Relaxed point defects in ZnSnIn2O6 (Ibca)

Each is one defect in a periodic cell, named by the atoms that it adds and removes. Nearby atoms may have rearranged, and its site needn't be the most stable one. Unless it was free, the lattice is the bulk crystal's, which may come from another functional.

One interstitial Sn atom (In16O48Sn9Zn8, charge +4), loosely relaxed in r2SCAN+rVV10:
81
Lattice="-9.8698 0 0 0 -9.9365 0 0 0 10.0018" pbc="T T T"
In -4.958 -7.47 0.311
In -0.003 -2.516 0.35
O -6.56 -8.789 1.174
O -1.018 -8.486 1.163
O -8.914 -6.477 1.215
O -3.373 -6.162 1.193
O -8.308 -3.805 1.171
O -3.884 -3.469 1.216
O -6.081 -1.624 1.154
O -1.571 -1.194 1.218
O -3.888 -8.927 1.585
O -6.061 -6.064 1.584
O -1.128 -3.978 1.591
O -8.733 -1.08 1.585
Zn -1.768 -6.899 1.934
Zn -7.488 -7.443 2.418
Sn -5.54 -0.169 2.383
Sn -9.428 -4.926 2.52
Sn -4.606 -4.936 2.474
Zn -7.449 -2.553 2.503
Zn -2.373 -2.581 2.499
Sn -0.329 -0.056 2.499
O -8.735 -8.88 3.441
O -6.063 -3.91 3.432
O -1.086 -5.984 3.467
O -3.84 -0.726 3.51
Sn -3.554 -8.487 3.577
O -1.57 -8.784 3.811
O -5.693 -8.513 3.797
O -8.256 -6.155 3.813
O -3.392 -3.769 3.82
O -8.814 -3.462 3.808
O -1.032 -1.513 3.835
O -6.549 -1.223 3.818
O -3.931 -6.491 3.868
In -9.806 -7.406 4.696
In -4.943 -2.467 4.667
In -7.409 -9.647 5.027
In -7.405 -4.609 5.015
In -2.487 -5.259 5.056
In -2.311 -0.53 5.212
In -9.827 -2.535 5.405
In -5.157 -7.307 5.596
O -3.421 -8.691 5.766
O -8.819 -8.461 6.212
O -1.079 -6.473 6.218
O -1.568 -3.784 6.194
O -5.973 -3.462 6.211
O -3.894 -1.492 6.242
O -8.303 -1.198 6.189
O -6.638 -6.086 6.289
O -6.097 -8.901 6.606
O -3.852 -5.999 6.619
O -8.738 -3.941 6.601
O -1.083 -1.164 6.714
Zn -2.473 -7.42 7.498
Sn -0.373 -4.971 7.518
Zn -7.434 -2.511 7.518
Sn -4.633 -0.053 7.518
Sn -9.473 -0.021 7.514
Zn -7.472 -7.439 7.558
Sn -5.345 -4.917 7.551
Zn -2.464 -2.543 7.576
O -1.149 -8.89 8.361
O -8.749 -6.019 8.432
O -3.815 -3.912 8.427
O -6.097 -1.075 8.433
O -3.874 -8.467 8.706
O -8.317 -8.768 8.821
O -5.983 -6.47 8.804
O -6.523 -3.786 8.844
O -1.047 -3.493 8.809
O -8.853 -1.518 8.797
O -3.4 -1.198 8.834
O -1.583 -6.165 8.855
In -9.853 -7.469 9.556
In -4.947 -2.513 9.627
In -2.431 -9.663 9.942
In -7.422 -5.305 9.998
In -2.488 -4.61 9.965
In -7.463 -0.369 9.954

One interstitial Sn atom (In16O48Sn9Zn8, charge +2), loosely relaxed in r2SCAN+rVV10:
81
Lattice="-9.8698 0 0 0 -9.9365 0 0 0 10.0018" pbc="T T T"
In -4.989 -7.501 0.312
In -0.019 -2.511 0.35
O -6.59 -8.792 1.185
O -1.014 -8.494 1.202
O -8.941 -6.465 1.225
O -3.401 -6.165 1.192
O -8.324 -3.801 1.167
O -3.901 -3.465 1.19
O -6.091 -1.617 1.162
O -1.546 -1.195 1.219
O -3.969 -9.101 1.406
O -6.081 -6.046 1.563
O -1.145 -3.994 1.576
O -8.735 -1.089 1.588
Zn -1.733 -6.846 1.894
Sn -5.511 -0.163 2.419
Zn -7.444 -7.448 2.469
Sn -9.442 -4.912 2.533
Sn -4.638 -4.897 2.48
Zn -7.455 -2.536 2.504
Zn -2.412 -2.53 2.505
Sn -0.304 -0.067 2.558
Sn -3.401 -8.291 3.312
O -8.665 -8.871 3.424
O -6.102 -3.868 3.413
O -1.1 -5.97 3.48
O -3.839 -0.847 3.466
O -5.783 -8.497 3.783
O -8.277 -6.141 3.818
O -3.386 -3.717 3.804
O -8.815 -3.46 3.819
O -1.048 -1.574 3.824
O -6.564 -1.224 3.832
O -4.142 -6.253 3.945
O -1.377 -8.891 3.982
In -9.807 -7.425 4.698
In -4.942 -2.457 4.655
In -7.387 -9.621 5.025
In -2.538 -5.245 5.049
In -7.39 -4.624 5.016
In -2.379 -0.474 5.158
In -9.851 -2.529 5.404
In -5.064 -7.387 5.553
O -3.388 -8.763 6.116
O -8.811 -8.454 6.227
O -1.077 -6.458 6.21
O -1.578 -3.794 6.199
O -5.975 -3.474 6.207
O -3.897 -1.526 6.238
O -8.303 -1.195 6.181
O -6.587 -6.123 6.253
O -6.098 -8.901 6.617
O -8.741 -3.943 6.599
O -3.831 -6.019 6.659
O -1.099 -1.142 6.677
Zn -7.446 -7.452 7.534
Zn -2.474 -7.458 7.506
Sn -0.38 -4.984 7.51
Sn -5.344 -4.946 7.535
Zn -7.41 -2.495 7.502
Zn -2.474 -2.533 7.543
Sn -9.48 -0.026 7.499
Sn -4.573 -0.018 7.506
O -1.123 -8.91 8.402
O -8.751 -6.029 8.428
O -3.83 -3.912 8.419
O -6.071 -1.055 8.419
O -8.303 -8.777 8.816
O -3.871 -8.451 8.764
O -6.004 -6.473 8.802
O -6.526 -3.79 8.833
O -1.051 -3.503 8.803
O -8.847 -1.523 8.794
O -3.378 -1.213 8.82
O -1.573 -6.181 8.872
In -9.835 -7.494 9.571
In -4.954 -2.489 9.616
In -2.434 -9.675 9.952
In -7.433 -5.307 9.997
In -2.512 -4.617 9.953
In -7.446 -0.37 9.959

One interstitial Sn atom (In16O48Sn9Zn8, charge +3, atomic moments summing to 0.8 μB), loosely relaxed in r2SCAN+rVV10:
81
Lattice="-9.8698 0 0 0 -9.9365 0 0 0 10.0018" pbc="T T T"
In -7.421 -5.309 0
In -4.959 -7.478 0.312
In -0.006 -2.515 0.35
O -6.561 -8.791 1.171
O -1.012 -8.489 1.17
O -8.914 -6.475 1.217
O -3.382 -6.16 1.186
O -8.314 -3.807 1.169
O -3.887 -3.466 1.212
O -6.088 -1.629 1.152
O -1.563 -1.196 1.217
O -3.892 -8.956 1.551
O -6.068 -6.063 1.581
O -1.135 -3.976 1.589
O -8.731 -1.085 1.584
Zn -1.789 -6.912 1.944
Zn -7.477 -7.446 2.427
Sn -5.527 -0.172 2.381
Sn -9.439 -4.928 2.52
Sn -4.611 -4.932 2.479
Zn -7.452 -2.551 2.503
Zn -2.383 -2.567 2.5
Sn -0.322 -0.058 2.511
O -8.714 -8.876 3.435
O -6.072 -3.901 3.428
O -1.093 -5.983 3.469
O -3.837 -0.738 3.51
Sn -3.524 -8.459 3.557
O -5.707 -8.512 3.794
O -8.262 -6.151 3.816
O -3.391 -3.754 3.818
O -8.817 -3.465 3.807
O -1.033 -1.53 3.834
O -6.55 -1.225 3.815
O -1.523 -8.807 3.85
O -3.971 -6.446 3.882
In -9.808 -7.413 4.695
In -4.94 -2.46 4.662
In -7.399 -9.638 5.021
In -7.402 -4.607 5.012
In -2.5 -5.256 5.054
In -2.314 -0.525 5.207
In -9.829 -2.537 5.403
In -5.157 -7.309 5.585
O -3.414 -8.69 5.798
O -8.817 -8.459 6.215
O -1.08 -6.47 6.216
O -1.57 -3.787 6.195
O -5.971 -3.46 6.211
O -3.891 -1.498 6.244
O -8.301 -1.195 6.182
O -6.641 -6.085 6.291
O -6.099 -8.895 6.611
O -3.854 -6.001 6.628
O -8.737 -3.939 6.603
O -1.082 -1.168 6.715
Zn -2.477 -7.433 7.491
Sn -0.375 -4.976 7.515
Zn -7.425 -2.504 7.511
Sn -9.472 -0.02 7.509
Sn -4.621 -0.044 7.512
Zn -7.47 -7.442 7.559
Sn -5.346 -4.919 7.55
Zn -2.466 -2.543 7.574
O -1.145 -8.894 8.365
O -8.751 -6.02 8.434
O -3.816 -3.911 8.427
O -6.092 -1.071 8.427
O -3.871 -8.462 8.707
O -8.317 -8.769 8.824
O -5.986 -6.47 8.804
O -6.525 -3.785 8.845
O -1.047 -3.498 8.808
O -8.849 -1.52 8.794
O -3.395 -1.201 8.835
O -1.584 -6.169 8.853
In -9.854 -7.472 9.563
In -4.945 -2.506 9.626
In -2.434 -9.663 9.948
In -2.492 -4.615 9.966
In -7.458 -0.369 9.955

One interstitial In atom (In17O48Sn8Zn8, charge +3), loosely relaxed in r2SCAN+rVV10:
81
Lattice="-9.8698 0 0 0 -9.9365 0 0 0 10.0018" pbc="T T T"
In -7.419 -5.305 0
In -4.967 -7.494 0.314
In -0.012 -2.507 0.354
O -6.574 -8.793 1.178
O -1.017 -8.486 1.181
O -8.919 -6.47 1.217
O -3.371 -6.181 1.206
O -8.312 -3.801 1.169
O -3.896 -3.483 1.207
O -6.078 -1.615 1.157
O -1.565 -1.191 1.22
O -3.915 -8.998 1.504
O -6.06 -6.062 1.577
O -1.135 -3.978 1.59
O -8.739 -1.077 1.587
Zn -1.743 -6.884 1.925
Zn -7.458 -7.454 2.447
Sn -5.509 -0.161 2.399
Sn -9.434 -4.92 2.524
Sn -4.607 -4.941 2.491
Zn -7.446 -2.544 2.501
Zn -2.409 -2.545 2.505
Sn -0.329 -0.053 2.527
O -8.716 -8.877 3.435
O -6.074 -3.907 3.425
In -3.498 -8.409 3.48
O -1.095 -5.979 3.472
O -3.837 -0.821 3.482
O -5.762 -8.501 3.79
O -8.271 -6.153 3.816
O -3.388 -3.755 3.816
O -8.815 -3.462 3.812
O -1.035 -1.531 3.831
O -6.557 -1.224 3.817
O -1.513 -8.805 3.878
O -3.991 -6.415 3.899
In -9.819 -7.421 4.695
In -4.942 -2.463 4.654
In -7.395 -9.631 5.018
In -7.402 -4.616 5.016
In -2.509 -5.253 5.059
In -2.349 -0.499 5.172
In -9.837 -2.526 5.404
In -5.122 -7.342 5.57
O -3.417 -8.726 5.942
O -8.822 -8.458 6.215
O -1.08 -6.466 6.216
O -1.571 -3.785 6.199
O -5.972 -3.468 6.206
O -3.892 -1.516 6.238
O -8.301 -1.191 6.182
O -6.616 -6.101 6.274
O -6.108 -8.897 6.614
O -3.848 -6.006 6.635
O -8.74 -3.937 6.601
O -1.094 -1.143 6.687
Zn -7.461 -7.446 7.549
Zn -2.48 -7.447 7.492
Sn -0.375 -4.976 7.516
Sn -5.344 -4.929 7.545
Zn -7.413 -2.495 7.505
Sn -9.479 -0.021 7.506
Sn -4.595 -0.027 7.49
Zn -2.467 -2.533 7.564
O -1.14 -8.9 8.387
O -8.747 -6.019 8.432
O -3.819 -3.914 8.429
O -6.075 -1.058 8.421
O -3.874 -8.459 8.724
O -8.313 -8.772 8.819
O -5.988 -6.471 8.809
O -6.523 -3.783 8.838
O -1.048 -3.496 8.809
O -8.848 -1.519 8.794
O -3.387 -1.199 8.822
O -1.58 -6.171 8.86
In -9.845 -7.477 9.56
In -4.944 -2.497 9.62
In -2.447 -9.663 9.956
In -2.495 -4.617 9.967
In -7.45 -0.369 9.956

One interstitial In atom (In17O48Sn8Zn8, charge +1), loosely relaxed in r2SCAN+rVV10:
81
Lattice="-9.8698 0 0 0 -9.9365 0 0 0 10.0018" pbc="T T T"
In -7.419 -5.311 0.006
In -4.967 -7.501 0.317
In -0.015 -2.506 0.354
O -6.575 -8.794 1.176
O -1.011 -8.489 1.186
O -8.918 -6.469 1.223
O -3.388 -6.173 1.19
O -8.318 -3.801 1.166
O -3.895 -3.469 1.203
O -6.087 -1.625 1.157
O -1.554 -1.194 1.211
O -3.918 -9.036 1.47
O -6.073 -6.062 1.576
O -1.143 -3.974 1.585
O -8.733 -1.085 1.585
Zn -1.756 -6.88 1.925
Sn -5.494 -0.165 2.402
Zn -7.438 -7.454 2.471
Sn -9.446 -4.918 2.525
Sn -4.616 -4.931 2.489
Zn -7.448 -2.54 2.502
Zn -2.43 -2.517 2.505
Sn -0.318 -0.053 2.536
O -8.692 -8.868 3.429
In -3.466 -8.376 3.442
O -6.087 -3.896 3.421
O -1.102 -5.969 3.478
O -3.829 -0.857 3.472
O -5.781 -8.504 3.789
O -8.275 -6.143 3.823
O -3.387 -3.744 3.813
O -8.813 -3.459 3.813
O -1.039 -1.547 3.826
O -6.557 -1.229 3.821
O -1.471 -8.824 3.914
O -4.032 -6.374 3.904
In -9.818 -7.422 4.694
In -4.938 -2.462 4.653
In -7.39 -9.624 5.015
In -7.395 -4.615 5.016
In -2.52 -5.256 5.052
In -2.358 -0.49 5.165
In -9.844 -2.527 5.399
In -5.114 -7.352 5.551
O -3.414 -8.737 5.987
O -8.818 -8.454 6.222
O -1.079 -6.466 6.219
O -1.573 -3.789 6.198
O -5.974 -3.465 6.213
O -3.891 -1.524 6.241
O -8.303 -1.192 6.176
O -6.614 -6.104 6.273
O -6.114 -8.89 6.623
O -3.846 -6.011 6.642
O -8.738 -3.934 6.602
O -1.098 -1.15 6.688
Zn -2.482 -7.453 7.489
Sn -0.375 -4.981 7.513
Sn -5.344 -4.935 7.545
Zn -7.409 -2.492 7.503
Sn -9.481 -0.021 7.502
Sn -4.587 -0.018 7.49
Zn -7.454 -7.453 7.551
Zn -2.47 -2.533 7.557
O -1.137 -8.9 8.384
O -8.746 -6.023 8.434
O -3.819 -3.913 8.425
O -6.076 -1.06 8.417
O -3.869 -8.451 8.729
O -8.315 -8.775 8.824
O -5.994 -6.474 8.808
O -6.523 -3.786 8.843
O -1.046 -3.499 8.806
O -8.844 -1.523 8.789
O -3.383 -1.204 8.824
O -1.578 -6.173 8.859
In -9.846 -7.481 9.571
In -4.943 -2.492 9.62
In -2.443 -9.662 9.956
In -2.499 -4.618 9.966
In -7.447 -0.369 9.959

One interstitial In atom (In17O48Sn8Zn8, charge +2, atomic moments summing to 0.7 μB), loosely relaxed in r2SCAN+rVV10:
81
Lattice="-9.8698 0 0 0 -9.9365 0 0 0 10.0018" pbc="T T T"
In -7.42 -5.307 0.003
In -4.967 -7.497 0.316
In -0.012 -2.506 0.353
O -6.575 -8.794 1.176
O -1.012 -8.488 1.184
O -8.917 -6.47 1.219
O -3.381 -6.175 1.196
O -8.316 -3.801 1.168
O -3.895 -3.476 1.205
O -6.083 -1.62 1.157
O -1.56 -1.194 1.218
O -3.916 -9.015 1.488
O -6.068 -6.061 1.576
O -1.138 -3.977 1.585
O -8.737 -1.082 1.586
Zn -1.758 -6.888 1.926
Sn -5.502 -0.162 2.399
Zn -7.452 -7.454 2.454
Sn -9.441 -4.922 2.523
Sn -4.612 -4.936 2.49
Zn -7.448 -2.542 2.502
Zn -2.413 -2.54 2.506
Sn -0.324 -0.053 2.532
O -8.704 -8.873 3.431
O -6.081 -3.901 3.422
In -3.483 -8.394 3.465
O -1.1 -5.976 3.472
O -3.835 -0.833 3.482
O -5.77 -8.503 3.792
O -8.273 -6.149 3.819
O -3.387 -3.75 3.815
O -8.816 -3.463 3.812
O -1.036 -1.541 3.829
O -6.558 -1.227 3.817
O -1.492 -8.817 3.897
O -4.012 -6.394 3.901
In -9.82 -7.423 4.693
In -4.94 -2.462 4.653
In -7.392 -9.626 5.016
In -7.398 -4.615 5.014
In -2.514 -5.255 5.054
In -2.352 -0.496 5.17
In -9.839 -2.526 5.402
In -5.12 -7.344 5.562
O -3.414 -8.731 5.97
O -8.821 -8.456 6.218
O -1.078 -6.464 6.216
O -1.571 -3.788 6.198
O -5.973 -3.466 6.208
O -3.891 -1.52 6.24
O -8.3 -1.191 6.179
O -6.617 -6.101 6.274
O -6.11 -8.892 6.619
O -3.847 -6.007 6.639
O -8.739 -3.936 6.601
O -1.094 -1.148 6.688
Zn -2.48 -7.453 7.488
Sn -0.375 -4.978 7.515
Sn -5.344 -4.931 7.544
Zn -7.41 -2.493 7.504
Sn -9.48 -0.021 7.504
Sn -4.59 -0.022 7.491
Zn -7.458 -7.448 7.55
Zn -2.468 -2.534 7.56
O -1.138 -8.9 8.387
O -8.747 -6.02 8.433
O -3.819 -3.912 8.427
O -6.074 -1.058 8.419
O -3.872 -8.455 8.729
O -8.314 -8.773 8.821
O -5.991 -6.47 8.809
O -6.523 -3.783 8.84
O -1.046 -3.497 8.808
O -8.846 -1.52 8.791
O -3.384 -1.202 8.824
O -1.58 -6.173 8.858
In -9.846 -7.478 9.567
In -4.943 -2.493 9.621
In -2.445 -9.662 9.958
In -2.497 -4.619 9.965
In -7.449 -0.37 9.957

O in place of one Zn atom (In16O49Sn8Zn7, charge -2), loosely relaxed in r2SCAN+rVV10:
80
Lattice="-9.8698 0 0 0 -9.9365 0 0 0 10.0018" pbc="T T T"
In -7.405 -5.297 0
In -7.405 -0.302 -0.001
In -0.001 -2.478 0.301
In -4.995 -7.461 0.418
O -8.93 -6.356 1.114
O -1.58 -1.211 1.108
O -6.416 -8.845 1.178
O -1.028 -8.474 1.177
O -3.316 -6.179 1.174
O -8.316 -3.749 1.156
O -3.875 -3.492 1.158
O -5.993 -1.574 1.151
O -5.984 -5.861 1.433
O -3.763 -8.929 1.536
O -1.139 -3.923 1.541
O -8.774 -1.063 1.521
Sn -9.513 -4.991 2.426
Zn -7.418 -2.508 2.448
Sn -5.277 -0.074 2.431
Zn -2.518 -7.495 2.472
Sn -4.569 -4.966 2.478
Zn -2.467 -2.539 2.46
Sn -0.419 -0.051 2.468
O -3.79 -1.217 3.282
O -1.044 -6.034 3.443
O -6.087 -3.957 3.439
O -8.929 -9.136 3.601
O -6.6 -1.264 3.739
O -1.676 -8.757 3.763
O -3.886 -6.455 3.76
O -3.388 -3.819 3.814
O -8.882 -3.617 3.803
O -1.108 -1.536 3.757
O -7.027 -7.279 3.98
O -8.203 -6.318 4.036
O -5.286 -9.048 4.154
In -0.041 -7.566 4.633
In -4.983 -2.464 4.592
In -7.316 -9.484 4.895
In -2.611 -0.288 4.913
In -2.466 -5.307 4.977
In -7.395 -4.609 5.04
In -5.062 -7.353 5.298
In -9.865 -2.423 5.316
O -1.568 -3.762 6.144
O -8.279 -1.124 6.118
O -3.365 -8.709 6.21
O -8.831 -8.394 6.248
O -1.051 -6.453 6.175
O -5.964 -3.42 6.21
O -3.94 -1.45 6.157
O -6.537 -6.038 6.297
O -3.839 -5.986 6.542
O -1.144 -1.001 6.512
O -8.759 -3.847 6.573
O -6.115 -8.78 6.657
Sn -9.488 -9.908 7.45
Zn -2.471 -2.434 7.434
Sn -4.59 -9.861 7.465
Zn -7.416 -7.428 7.517
Zn -2.503 -7.437 7.486
Sn -0.375 -4.953 7.456
Sn -5.313 -4.943 7.523
Zn -7.381 -2.417 7.457
O -1.127 -8.881 8.397
O -8.758 -5.99 8.39
O -3.792 -3.896 8.391
O -6.06 -1.02 8.397
O -8.828 -1.47 8.742
O -8.324 -8.735 8.842
O -3.912 -8.416 8.812
O -5.971 -6.456 8.801
O -1.58 -6.143 8.77
O -6.512 -3.757 8.806
O -1.053 -3.472 8.76
O -3.374 -1.162 8.76
In -0.013 -7.446 9.623
In -4.923 -2.471 9.597
In -2.469 -9.601 9.956
In -2.474 -4.662 9.972

O in place of one Zn atom (In16O49Sn8Zn7, charge -1, atomic moments summing to 0.8 μB), loosely relaxed in r2SCAN+rVV10:
80
Lattice="-9.8698 0 0 0 -9.9365 0 0 0 10.0018" pbc="T T T"
In -7.416 -5.29 0.001
In -7.396 -0.288 0.006
In -0.021 -2.446 0.289
In -4.995 -7.459 0.396
O -8.95 -6.318 1.133
O -8.341 -3.719 1.146
O -1.572 -1.184 1.123
O -6.415 -8.823 1.178
O -1.016 -8.465 1.195
O -3.32 -6.176 1.177
O -3.893 -3.491 1.161
O -5.984 -1.56 1.157
O -5.988 -5.869 1.418
O -3.763 -8.922 1.548
O -1.196 -3.876 1.531
O -8.758 -1.048 1.53
Sn -9.586 -4.918 2.389
Zn -7.395 -2.5 2.428
Zn -2.498 -2.491 2.445
Sn -5.277 -0.063 2.43
Zn -2.511 -7.498 2.46
Sn -4.56 -4.975 2.476
Sn -0.39 -0.04 2.474
O -3.795 -1.176 3.322
O -1.033 -6.031 3.445
O -6.082 -3.965 3.43
O -8.886 -9.09 3.604
O -1.678 -8.772 3.772
O -3.88 -6.465 3.772
O -3.379 -3.813 3.802
O -8.887 -3.63 3.807
O -1.075 -1.533 3.758
O -6.573 -1.288 3.753
O -7.155 -7.092 3.87
O -8.264 -6.3 3.966
O -5.481 -8.908 4.071
In -4.959 -2.484 4.597
In -0.097 -7.6 4.66
In -7.335 -9.59 4.944
In -2.554 -0.331 4.945
In -2.455 -5.294 4.972
In -7.379 -4.543 5.038
In -0.005 -2.445 5.332
In -4.909 -7.432 5.368
O -8.288 -1.163 6.146
O -3.332 -8.748 6.224
O -8.814 -8.412 6.239
O -1.051 -6.461 6.179
O -6.502 -6.091 6.15
O -1.561 -3.777 6.151
O -5.956 -3.428 6.221
O -3.93 -1.461 6.161
O -1.135 -1.022 6.539
O -3.805 -5.998 6.564
O -8.748 -3.872 6.571
O -6.088 -8.809 6.653
Sn -9.492 -9.913 7.468
Sn -4.578 -9.896 7.497
Zn -2.472 -7.454 7.51
Zn -7.398 -7.445 7.499
Sn -5.319 -4.969 7.5
Sn -0.366 -4.966 7.47
Zn -2.471 -2.464 7.451
Zn -7.395 -2.43 7.502
O -1.124 -8.882 8.412
O -8.739 -6.007 8.378
O -3.807 -3.911 8.384
O -6.063 -1.034 8.405
O -8.318 -8.734 8.841
O -3.907 -8.422 8.809
O -5.988 -6.468 8.755
O -1.566 -6.147 8.784
O -6.516 -3.778 8.796
O -1.047 -3.478 8.759
O -8.827 -1.46 8.756
O -3.37 -1.18 8.778
In -9.866 -7.445 9.64
In -4.936 -2.489 9.599
In -2.472 -9.596 9.968
In -2.496 -4.662 9.956

O in place of one Zn atom (In16O49Sn8Zn7, charge +1, atomic moments summing to 0.9 μB), loosely relaxed in r2SCAN+rVV10:
80
Lattice="-9.8698 0 0 0 -9.9365 0 0 0 10.0018" pbc="T T T"
In -0.03 -2.459 0.326
In -4.967 -7.437 0.377
O -6.379 -8.851 1.12
O -8.912 -6.344 1.139
O -8.337 -3.73 1.149
O -1.028 -8.459 1.214
O -3.323 -6.155 1.219
O -3.871 -3.454 1.194
O -6.007 -1.6 1.172
O -1.581 -1.187 1.159
O -5.973 -5.845 1.437
O -3.774 -8.88 1.597
O -1.187 -3.894 1.566
O -8.744 -1.059 1.581
Sn -5.267 -0.095 2.344
Sn -9.562 -4.941 2.381
Zn -7.389 -2.496 2.435
Zn -2.471 -7.474 2.484
Sn -4.533 -4.928 2.492
Zn -2.466 -2.493 2.487
Sn -0.405 -0.042 2.485
O -7.142 -7.204 3.044
O -6.069 -3.877 3.427
O -3.809 -1.065 3.39
O -0.971 -6.052 3.481
O -8.906 -9.075 3.614
O -1.676 -8.777 3.792
O -6.321 -8.074 3.808
O -7.973 -6.47 3.832
O -3.909 -6.473 3.806
O -3.358 -3.8 3.828
O -8.832 -3.7 3.823
O -1.058 -1.556 3.785
O -6.443 -1.039 3.779
In -4.916 -2.463 4.635
In -0.102 -7.61 4.684
In -7.488 -9.658 5.03
In -2.444 -5.301 4.998
In -7.339 -4.592 5.046
In -2.473 -0.346 5.004
In -4.895 -7.391 5.436
In -0.02 -2.52 5.354
O -3.364 -8.739 6.184
O -1.048 -6.484 6.196
O -6.496 -6.123 6.185
O -1.56 -3.799 6.181
O -5.938 -3.448 6.208
O -3.884 -1.481 6.193
O -8.324 -1.243 6.177
O -8.829 -8.444 6.274
O -6.037 -8.909 6.447
O -3.786 -5.985 6.6
O -8.736 -3.934 6.57
O -1.132 -1.052 6.573
Sn -4.566 -9.932 7.494
Zn -2.464 -7.456 7.519
Zn -7.424 -7.443 7.505
Sn -5.3 -4.957 7.522
Sn -0.37 -4.987 7.497
Zn -7.404 -2.479 7.511
Zn -2.457 -2.483 7.506
Sn -9.519 -0.01 7.523
O -1.14 -8.889 8.428
O -8.737 -6.033 8.388
O -3.796 -3.916 8.419
O -6.071 -1.035 8.399
O -8.31 -8.751 8.835
O -3.914 -8.44 8.8
O -5.983 -6.479 8.76
O -1.564 -6.163 8.81
O -6.51 -3.784 8.801
O -1.036 -3.488 8.781
O -8.833 -1.49 8.786
O -3.375 -1.18 8.811
In -4.928 -2.5 9.607
In -9.865 -7.462 9.655
In -2.467 -9.599 9.987
In -7.431 -5.288 9.982
In -2.476 -4.66 9.979
In -7.42 -0.321 9.994

O in place of one Sn atom (In16O49Sn7Zn8, charge +2), loosely relaxed in r2SCAN+rVV10:
80
Lattice="-9.8698 0 0 0 -9.9365 0 0 0 10.0018" pbc="T T T"
In -7.359 -0.292 0.114
In -9.844 -2.5 0.34
In -5.019 -7.476 0.377
O -6.643 -8.558 1.092
O -6.169 -1.708 1.14
O -1.134 -8.467 1.19
O -8.839 -6.461 1.221
O -3.392 -6.262 1.192
O -8.298 -3.786 1.22
O -3.866 -3.529 1.192
O -1.605 -1.227 1.178
O -6.072 -5.964 1.551
O -1.124 -3.954 1.557
O -8.817 -1.049 1.59
O -3.812 -9.088 1.8
Zn -7.391 -7.467 2.505
Zn -2.375 -7.343 2.547
Sn -9.494 -4.974 2.504
Sn -4.585 -4.975 2.502
Zn -2.38 -2.601 2.454
Zn -7.384 -2.472 2.498
O -4.586 0.001 2.514
Sn -0.427 -0.007 2.508
O -3.807 -0.853 3.224
O -8.816 -8.894 3.421
O -1.124 -5.991 3.451
O -6.067 -3.98 3.45
O -1.599 -8.721 3.834
O -3.867 -6.422 3.809
O -8.294 -6.159 3.79
O -3.385 -3.684 3.807
O -8.832 -3.483 3.785
O -1.131 -1.485 3.819
O -6.165 -8.239 3.864
O -6.636 -1.388 3.914
In -5.011 -2.475 4.628
In -9.842 -7.444 4.668
In -7.355 -9.652 4.891
In -2.486 -5.241 5.019
In -7.399 -4.652 5.011
In -2.363 -0.245 5.134
In -4.955 -7.43 5.354
In -9.848 -2.476 5.356
O -3.886 -1.421 6.066
O -8.769 -8.457 6.191
O -1.034 -6.441 6.202
O -6.527 -6.151 6.207
O -1.562 -3.768 6.188
O -5.965 -3.486 6.227
O -8.257 -1.187 6.19
O -3.357 -8.71 6.272
O -6.041 -8.912 6.552
O -3.812 -6.013 6.574
O -8.739 -3.92 6.566
O -1.071 -1.065 6.621
Zn -7.388 -7.461 7.495
Zn -2.455 -7.425 7.509
Sn -5.311 -4.976 7.5
Sn -0.347 -4.975 7.505
Zn -7.387 -2.484 7.509
Zn -2.453 -2.535 7.497
Sn -9.41 -0.006 7.5
Sn -4.577 -0.008 7.505
O -1.067 -8.891 8.393
O -8.738 -6.03 8.439
O -3.812 -3.935 8.432
O -6.043 -1.037 8.456
O -3.351 -1.244 8.735
O -8.254 -8.757 8.804
O -5.971 -6.468 8.773
O -1.561 -6.186 8.816
O -6.52 -3.8 8.8
O -1.027 -3.509 8.805
O -8.774 -1.48 8.821
O -3.889 -8.532 8.945
In -9.849 -7.47 9.651
In -4.957 -2.517 9.653
In -2.368 -9.706 9.878
In -7.405 -5.292 9.994
In -2.478 -4.711 9.986

O in place of one Sn atom (In16O49Sn7Zn8, charge -2), loosely relaxed in r2SCAN+rVV10:
80
Lattice="-9.8698 0 0 0 -9.9365 0 0 0 10.0018" pbc="T T T"
In -7.392 -5.324 0.013
In -7.33 -0.328 0.103
In -5 -7.536 0.433
In -9.828 -2.508 0.354
O -6.67 -8.546 0.982
O -6.189 -1.765 1.079
O -1.084 -8.462 1.195
O -8.871 -6.464 1.207
O -3.375 -6.249 1.172
O -8.329 -3.823 1.186
O -3.855 -3.539 1.195
O -1.565 -1.226 1.155
O -6.048 -5.967 1.564
O -1.139 -3.953 1.563
O -8.804 -1.05 1.591
O -3.676 -9.004 1.747
Zn -2.42 -2.546 2.45
Zn -7.376 -7.524 2.507
Zn -2.415 -7.399 2.548
Sn -9.492 -4.972 2.502
Sn -4.567 -4.973 2.502
Zn -7.366 -2.426 2.498
Sn -0.399 -0.006 2.502
O -4.523 -9.897 2.565
O -3.667 -0.945 3.268
O -8.805 -8.895 3.411
O -1.14 -5.994 3.44
O -6.046 -3.978 3.442
O -1.567 -8.725 3.849
O -3.855 -6.408 3.808
O -8.335 -6.123 3.819
O -3.372 -3.697 3.831
O -8.862 -3.478 3.794
O -1.076 -1.487 3.81
O -6.205 -8.171 3.932
O -6.652 -1.386 4.011
In -9.832 -7.442 4.65
In -4.996 -2.411 4.573
In -7.332 -9.62 4.904
In -2.478 -5.249 5.014
In -7.389 -4.629 4.99
In -2.434 -0.273 5.044
In -4.979 -7.428 5.347
In -9.835 -2.457 5.358
O -3.883 -1.457 6.128
O -3.37 -8.724 6.22
O -8.82 -8.456 6.19
O -1.038 -6.441 6.202
O -6.537 -6.123 6.231
O -1.549 -3.768 6.187
O -5.933 -3.483 6.199
O -8.312 -1.163 6.203
O -6.05 -8.884 6.621
O -3.809 -6.019 6.577
O -8.737 -3.915 6.577
O -1.122 -1.049 6.595
Zn -7.374 -7.497 7.516
Zn -2.469 -7.447 7.511
Sn -5.323 -4.977 7.504
Sn -0.345 -4.976 7.503
Zn -7.375 -2.458 7.492
Zn -2.471 -2.499 7.491
Sn -9.457 -0.009 7.505
Sn -4.573 -0.007 7.503
O -1.126 -8.902 8.411
O -8.735 -6.041 8.425
O -3.809 -3.929 8.427
O -6.051 -1.066 8.385
O -8.316 -8.791 8.803
O -5.934 -6.469 8.806
O -1.549 -6.183 8.818
O -6.538 -3.828 8.776
O -1.037 -3.51 8.803
O -8.814 -1.5 8.815
O -3.37 -1.225 8.788
O -3.884 -8.497 8.885
In -9.836 -7.496 9.648
In -4.98 -2.523 9.656
In -2.437 -9.68 9.966
In -2.477 -4.701 9.991
